Relaxed point defects in KNbO2 (P63/mmc)

Each is one defect in a periodic cell, named by the atoms that it adds and removes. Nearby atoms may have rearranged, and its site needn't be the most stable one. Unless it was free, the lattice is the bulk crystal's, which may come from another functional.

O in place of one Nb atom (K24Nb23O49, charge -5), loosely relaxed in r2SCAN:
96
Lattice="9.0294 5.2131 0 0 10.4262 0 0 0 12.8797" pbc="T T T"
K 5.922 5.153 0.07
K 0.004 5.328 0.071
O 0 1.739 1.916
O 1.505 4.332 1.93
O 4.481 4.319 1.937
O 7.532 4.352 1.93
O 3.017 6.949 1.922
O 0.005 6.994 1.937
O 6.042 6.95 1.926
O 4.541 9.543 1.922
O 7.534 9.54 1.926
O 1.512 9.563 1.926
O 3.006 12.157 1.925
O 6.028 12.156 1.922
Nb 1.49 0.875 3.216
Nb 3 3.466 3.218
Nb 6.006 3.473 3.218
Nb 1.497 6.09 3.219
Nb 4.512 6.067 3.218
Nb 7.54 6.094 3.218
Nb 0.003 8.702 3.218
Nb 3.03 8.695 3.218
Nb 6.029 8.681 3.219
Nb 9.025 8.67 3.218
Nb 4.516 11.275 3.218
Nb 7.538 11.301 3.218
O 0.002 1.738 4.519
O 1.506 4.331 4.508
O 4.485 4.317 4.5
O 7.535 4.351 4.507
O 3.016 6.95 4.514
O 6.042 6.949 4.512
O 0.008 6.991 4.5
O 4.54 9.543 4.515
O 7.535 9.541 4.513
O 1.512 9.563 4.508
O 3.005 12.158 4.507
O 6.028 12.158 4.513
K 5.927 5.151 6.373
K 0.008 5.325 6.374
K 3.063 10.396 6.448
K 2.974 5.195 6.481
K 4.569 7.781 6.467
K 1.536 7.868 6.47
K 6.08 10.399 6.468
K 4.489 12.982 6.469
K 7.523 13.075 6.482
K 0.019 0.02 6.564
K 1.496 2.581 6.565
K 7.638 7.754 6.751
O 0.164 3.844 8.238
O 7.288 5.755 8.237
O 3.038 3.466 8.349
O 1.564 6.163 8.343
O 0.023 8.669 8.35
O 3.066 8.677 8.348
O 5.997 8.702 8.334
O 1.638 11.218 8.325
O 4.553 11.254 8.348
O 5.979 13.811 8.342
O 4.505 6.04 8.352
O 7.556 11.325 8.352
Nb 4.511 4.299 9.656
Nb 1.553 4.391 9.656
Nb 6.095 6.821 9.661
Nb 0.038 6.977 9.655
Nb 3.056 6.962 9.655
O 7.853 7.63 9.696
Nb 4.564 9.53 9.657
Nb 1.537 9.592 9.655
Nb 7.674 9.557 9.661
Nb 2.996 12.119 9.656
Nb 6.034 12.121 9.655
Nb 7.507 14.704 9.656
O 3.04 3.467 10.962
O 4.506 6.041 10.959
O 1.567 6.169 10.967
O 0.023 8.668 10.96
O 3.063 8.677 10.963
O 5.981 8.712 10.99
O 1.638 11.218 10.987
O 4.552 11.256 10.963
O 7.556 11.324 10.959
O 5.975 13.806 10.968
O 0.179 3.863 11.085
O 7.28 5.733 11.086
K 7.646 7.749 12.535
K 1.499 2.578 12.75
K 0.023 0.019 12.752
K 2.97 5.192 12.828
K 1.536 7.866 12.844
K 6.081 10.402 12.85
K 4.49 12.983 12.845
K 7.523 13.079 12.827
K 4.567 7.779 12.85
K 3.067 10.394 12.863
